Orthorhombic NaLiBeS2 from first principles

NaLiBeS2 was modelled from Na2BeS2 (Ibam; itself a constructed crystal) by replacing 50% of the Na by Li in an ordered pattern.

Method
We optimised the atoms and lattice with plane-wave r2SCAN in our DFT code, keeping the symmetry. We then ran the hybrid HSE06 (our DFT code) on the result. For comparison we relaxed it with PBEsol (our DFT code) and the machine-learned potential PET-OMAD-S.

Computing times, on virtual CPUs of a shared AMD EPYC server
Method | k-points | One run
r2SCAN (our DFT code) | 7×7×7 | 59 s on 1 CPU
PBEsol (our DFT code) | 7×7×7 | 37 s on 1 CPU
r2SCAN+D3(BJ) (our DFT code) | 7×7×7 | 37 s on 1 CPU
HISS (our DFT code) | 4×4×4 | 52 s on 1 CPU
HSE06 (our DFT code) | 4×4×4 | 49 s on 1 CPU
PET-OMAD-S | n/a | under 1 s on 1 CPU
One run is the wall time to compute the 10-atom cell from scratch, at fixed geometry with those k-points, plus any analysis of its bands, orbitals and charges, which differs between methods.

The formation energy's elemental references include the S8 molecule.

Structure
{"space_group": "Ima2 (No. 46)", "abc_angstrom": [5.418, 10.537, 5.846], "angles": [90, 90, 90], "sites": [["Be", "4a", 0, 0, 0.2526], ["Na", "4b", 0.25, 0.355, 0.0894], ["Li", "4b", 0.25, 0.6398, 0.4056], ["S", "4b", 0.25, 0.1008, 0.0483], ["S", "4b", 0.75, 0.1154, 0.4541]]}

Properties
Property | r2SCAN | HSE06 | PBEsol | PET-OMAD-S
Band gap (eV) | 4.60 | 5.11 | 3.98 | n/a
Formation energy (eV/atom) | −1.298 | n/a | −1.141 | −1.138
Volume per atom (Å³) | 16.69 | n/a | 16.44 | 16.47
Mean static permittivity | 15.0 | n/a | 15.2 | n/a
Harmonic-mean electron mass (m_e) | 0.794 | n/a | 0.807 | n/a
Long-wavelength refractive index | 1.99 | n/a | 2.09 | n/a

In r2SCAN the gap is indirect; the valence edge is mainly S p. mBEEF in the program VASP has no result, as its relaxation didn't settle in 14 steps.

Stability
At 0 K, r2SCAN finds no imaginary vibration at the zone centre, though PBEsol finds it unstable against strain.